Relaxed structures from a DFT study of SiH2 adsorbed on bare monoclinic ZrO2(-111)

They can include metastable forms and reference structures, such as a clean host or a free molecule. Learned potentials proposed many of the starting structures, and made any amorphous part.

A slab (H2O72SiZr36), relaxed in r2SCAN+rVV10 with the first 36 atoms held:
111
Lattice="11.9703 0 0 -4.9808 11.1149 0 0 0 26" pbc="T T F"
O 8.003 3.232 5
O 2.352 6.937 5
O -3.298 10.642 5
O 10.682 0.442 5.446
O 5.032 4.147 5.446
O -0.619 7.852 5.446
O 4.436 0.532 5.537
O -1.214 4.237 5.537
O 5.106 7.942 5.537
O 8.232 0.659 5.926
Zr 9.528 2.347 5.899
O 2.582 4.364 5.926
Zr 3.877 6.052 5.899
O -3.069 8.069 5.926
Zr -1.773 9.757 5.899
O 1.8 2.027 6.142
O 8.12 5.732 6.142
O 2.47 9.437 6.142
Zr 3.832 2.599 6.155
Zr -1.819 6.304 6.155
Zr 4.501 10.009 6.155
Zr 6.307 0.128 6.431
Zr 0.589 0.353 6.428
Zr 0.657 3.833 6.431
Zr 6.909 4.058 6.428
Zr 6.976 7.538 6.431
Zr 1.258 7.763 6.428
O 5.876 2.143 6.948
O 0.226 5.848 6.948
O 6.546 9.553 6.948
O -0.562 2.257 7.149
O 5.758 5.962 7.149
O 0.108 9.667 7.149
O 8.593 3.098 7.498
O 2.943 6.803 7.498
O -2.708 10.508 7.498
O 3.781 2.972 8.136
O -1.879 6.66 8.147
O 4.448 10.39 8.129
O 6.693 0.223 8.509
O 1.046 3.919 8.515
O 7.367 7.62 8.509
O 0.239 0.306 8.714
O 6.567 4.023 8.728
O 0.911 7.717 8.742
Zr 5.534 2.067 9.043
Zr -0.113 5.78 9.049
Zr 6.221 9.479 9.055
O 4.247 0.475 9.193
O -1.392 4.172 9.204
O 4.912 7.89 9.166
Zr -0.278 2.28 9.313
Zr 6.044 6.01 9.281
Zr 0.387 9.716 9.296
Zr 8.619 3.628 9.499
Zr 2.967 7.326 9.516
Zr -2.709 10.991 9.504
O 9.75 1.733 9.645
O 4.096 5.439 9.619
O -1.55 9.129 9.602
Zr 8.451 0.13 9.741
Zr 2.804 3.853 9.747
Zr -2.858 7.555 9.787
O 1.808 1.89 10.059
O 8.091 5.609 10.088
O 2.447 9.312 10.067
O 7.305 2.008 10.283
O 1.645 5.686 10.304
O -3.991 9.383 10.28
O 5.195 10.329 10.645
O 4.574 2.952 10.659
O -1.083 6.632 10.691
O -0.183 2.869 11.349
O 6.085 6.608 11.291
O 0.44 10.249 11.324
O 8.969 3.678 11.638
O 3.258 7.357 11.65
O -2.321 11.08 11.622
O 8.104 0.079 11.857
O 2.471 3.742 11.854
O -3.179 7.505 11.892
Zr 1.579 1.715 12.239
Zr 7.673 2.098 12.35
Zr 7.764 5.622 12.37
Zr 2.045 5.752 12.381
Zr 2.101 9.25 12.363
Zr -3.597 9.569 12.462
Zr 4.543 3.34 12.63
O 6.57 3.93 12.585
O 0.905 7.547 12.647
Zr 5.13 10.756 12.622
Zr -1.119 7.031 12.664
Zr -1.254 3.572 12.837
O 5.808 1.577 12.934
Zr 5.136 7.332 12.882
O 6.443 9.113 12.878
O 0.165 5.145 13.013
Zr -0.499 10.953 12.953
O 3.932 5.391 13.246
O -1.587 9.037 13.196
O 9.543 1.749 13.254
O 3.38 1.791 13.319
O -2.325 5.45 13.345
O 3.978 9.168 13.341
O 6.664 6.457 13.79
O 1.052 10.078 13.816
O 0.256 2.268 13.909
O -3.496 11.065 14.028
H 10.975 0.099 14.644
Si 0.325 0.837 14.726
H 0.55 1.072 16.167

A slab (H2O72SiZr36), relaxed in r2SCAN+rVV10 with the first 36 atoms held:
111
Lattice="11.9703 0 0 -4.9808 11.1149 0 0 0 26" pbc="T T F"
O 8.003 3.232 5
O 2.352 6.937 5
O -3.298 10.642 5
O 10.682 0.442 5.446
O 5.032 4.147 5.446
O -0.619 7.852 5.446
O 4.436 0.532 5.537
O -1.214 4.237 5.537
O 5.106 7.942 5.537
O 8.232 0.659 5.926
Zr 9.528 2.347 5.899
O 2.582 4.364 5.926
Zr 3.877 6.052 5.899
O -3.069 8.069 5.926
Zr -1.773 9.757 5.899
O 1.8 2.027 6.142
O 8.12 5.732 6.142
O 2.47 9.437 6.142
Zr 3.832 2.599 6.155
Zr -1.819 6.304 6.155
Zr 4.501 10.009 6.155
Zr 6.307 0.128 6.431
Zr 0.589 0.353 6.428
Zr 0.657 3.833 6.431
Zr 6.909 4.058 6.428
Zr 6.976 7.538 6.431
Zr 1.258 7.763 6.428
O 5.876 2.143 6.948
O 0.226 5.848 6.948
O 6.546 9.553 6.948
O -0.562 2.257 7.149
O 5.758 5.962 7.149
O 0.108 9.667 7.149
O 8.593 3.098 7.498
O 2.943 6.803 7.498
O -2.708 10.508 7.498
O 3.782 2.967 8.136
O -1.884 6.674 8.139
O 4.446 10.379 8.138
O 6.7 0.213 8.51
O 1.044 3.918 8.51
O 7.368 7.627 8.518
O 0.229 0.302 8.748
O 6.57 4.024 8.737
O 0.921 7.727 8.729
Zr 5.538 2.065 9.043
Zr -0.119 5.78 9.035
Zr 6.222 9.476 9.065
O 4.254 0.473 9.213
O -1.401 4.171 9.179
O 4.913 7.879 9.151
Zr -0.272 2.29 9.298
Zr 6.044 6.009 9.29
Zr 0.382 9.718 9.308
Zr 8.62 3.622 9.516
Zr 2.972 7.311 9.486
Zr -2.71 10.992 9.529
O 9.746 1.718 9.628
O 4.099 5.437 9.644
O -1.558 9.13 9.612
Zr 8.453 0.134 9.746
Zr 2.79 3.829 9.745
Zr -2.858 7.566 9.791
O 1.795 1.888 10.077
O 8.092 5.616 10.105
O 2.455 9.298 10.091
O 7.291 1.985 10.29
O 1.647 5.704 10.279
O -4.01 9.388 10.339
O -1.096 6.614 10.647
O 4.572 2.94 10.665
O 5.167 10.282 10.675
O -0.233 2.839 11.308
O 6.088 6.638 11.301
O 0.457 10.206 11.342
O 8.936 3.63 11.629
O 3.246 7.394 11.641
O -2.3 11.015 11.646
O 2.469 3.807 11.829
O 8.08 0.065 11.877
O -3.124 7.511 11.923
Zr 2.049 5.779 12.348
Zr 2.116 9.197 12.261
O 0.155 0.196 12.382
Zr 1.431 1.838 12.395
Zr 7.696 2.095 12.356
Zr 7.77 5.601 12.365
O 6.565 3.947 12.542
Zr -3.638 9.538 12.524
Zr 4.544 3.443 12.612
Zr -1.105 6.83 12.648
O 0.903 7.572 12.638
Zr 5.158 10.746 12.642
Zr 4.382 0.166 12.787
Zr -1.198 3.492 12.914
O 0.158 5.18 12.91
Zr 5.146 7.318 12.914
O 5.826 1.645 13.026
O 6.416 9.04 13.06
O 9.561 1.663 13.272
O 3.344 1.924 13.274
O 3.927 5.436 13.251
O -2.343 5.349 13.369
O 3.905 9.173 13.352
O -1.607 8.6 13.681
O 0.32 2.59 13.825
O 6.657 6.401 13.797
O 0.695 9.965 13.946
Si -0.438 9.086 14.761
H 0.152 7.812 15.271
H -0.995 9.866 15.886

A slab (H2O72SiZr36), relaxed in r2SCAN+rVV10 with the first 36 atoms held:
111
Lattice="11.9703 0 0 -4.9808 11.1149 0 0 0 26" pbc="T T F"
O 8.003 3.232 5
O 2.352 6.937 5
O -3.298 10.642 5
O 10.682 0.442 5.446
O 5.032 4.147 5.446
O -0.619 7.852 5.446
O 4.436 0.532 5.537
O -1.214 4.237 5.537
O 5.106 7.942 5.537
O 8.232 0.659 5.926
Zr 9.528 2.347 5.899
O 2.582 4.364 5.926
Zr 3.877 6.052 5.899
O -3.069 8.069 5.926
Zr -1.773 9.757 5.899
O 1.8 2.027 6.142
O 8.12 5.732 6.142
O 2.47 9.437 6.142
Zr 3.832 2.599 6.155
Zr -1.819 6.304 6.155
Zr 4.501 10.009 6.155
Zr 6.307 0.128 6.431
Zr 0.589 0.353 6.428
Zr 0.657 3.833 6.431
Zr 6.909 4.058 6.428
Zr 6.976 7.538 6.431
Zr 1.258 7.763 6.428
O 5.876 2.143 6.948
O 0.226 5.848 6.948
O 6.546 9.553 6.948
O -0.562 2.257 7.149
O 5.758 5.962 7.149
O 0.108 9.667 7.149
O 8.593 3.098 7.498
O 2.943 6.803 7.498
O -2.708 10.508 7.498
O 3.781 2.964 8.136
O -1.881 6.675 8.14
O 4.449 10.387 8.133
O 6.696 0.216 8.511
O 1.045 3.919 8.508
O 7.372 7.626 8.515
O 0.233 0.304 8.747
O 6.572 4.025 8.736
O 0.918 7.723 8.734
Zr 5.538 2.067 9.046
Zr -0.116 5.779 9.036
O 4.916 7.88 9.145
Zr 6.222 9.479 9.062
O 4.252 0.474 9.224
O -1.402 4.173 9.17
Zr -0.272 2.292 9.296
Zr 6.046 6.011 9.288
Zr 0.385 9.715 9.314
Zr 8.622 3.626 9.514
Zr 2.975 7.314 9.486
Zr -2.705 10.995 9.533
O 9.749 1.722 9.636
O 4.1 5.438 9.637
O -1.557 9.131 9.611
Zr 8.452 0.135 9.741
Zr 2.794 3.832 9.745
Zr -2.856 7.565 9.789
O 1.793 1.888 10.075
O 8.094 5.617 10.103
O 2.465 9.3 10.074
O 7.294 1.99 10.289
O 1.651 5.7 10.277
O -4.007 9.393 10.32
O 4.577 2.955 10.664
O -1.098 6.607 10.652
O 5.162 10.28 10.667
O -0.223 2.869 11.3
O 6.094 6.642 11.3
O 0.462 10.187 11.336
O 8.935 3.64 11.633
O 3.258 7.387 11.637
O -2.325 11.024 11.671
O 2.47 3.801 11.83
O 8.082 0.071 11.869
O -3.116 7.514 11.923
O 0.133 0.213 12.349
Zr 2.05 5.777 12.346
Zr 2.126 9.199 12.262
Zr 1.427 1.836 12.379
Zr 7.697 2.102 12.354
Zr 7.773 5.6 12.366
O 6.561 3.948 12.548
Zr -3.663 9.529 12.517
Zr 4.536 3.43 12.62
Zr -1.101 6.859 12.645
O 0.909 7.565 12.597
Zr 5.151 10.755 12.632
Zr 4.403 0.16 12.805
Zr -1.191 3.508 12.912
O 0.159 5.195 12.922
Zr 5.145 7.315 12.911
O 5.827 1.645 13.033
O 6.409 9.045 13.054
O 3.93 5.429 13.249
O 9.557 1.672 13.266
O 3.33 1.917 13.297
O 3.92 9.175 13.343
O -2.337 5.373 13.368
O -1.565 8.724 13.594
O 0.318 2.591 13.815
O 6.663 6.406 13.796
O 0.828 9.929 13.92
Si -0.381 9.127 14.707
H 0.105 7.782 15.162
H -0.883 9.868 15.882
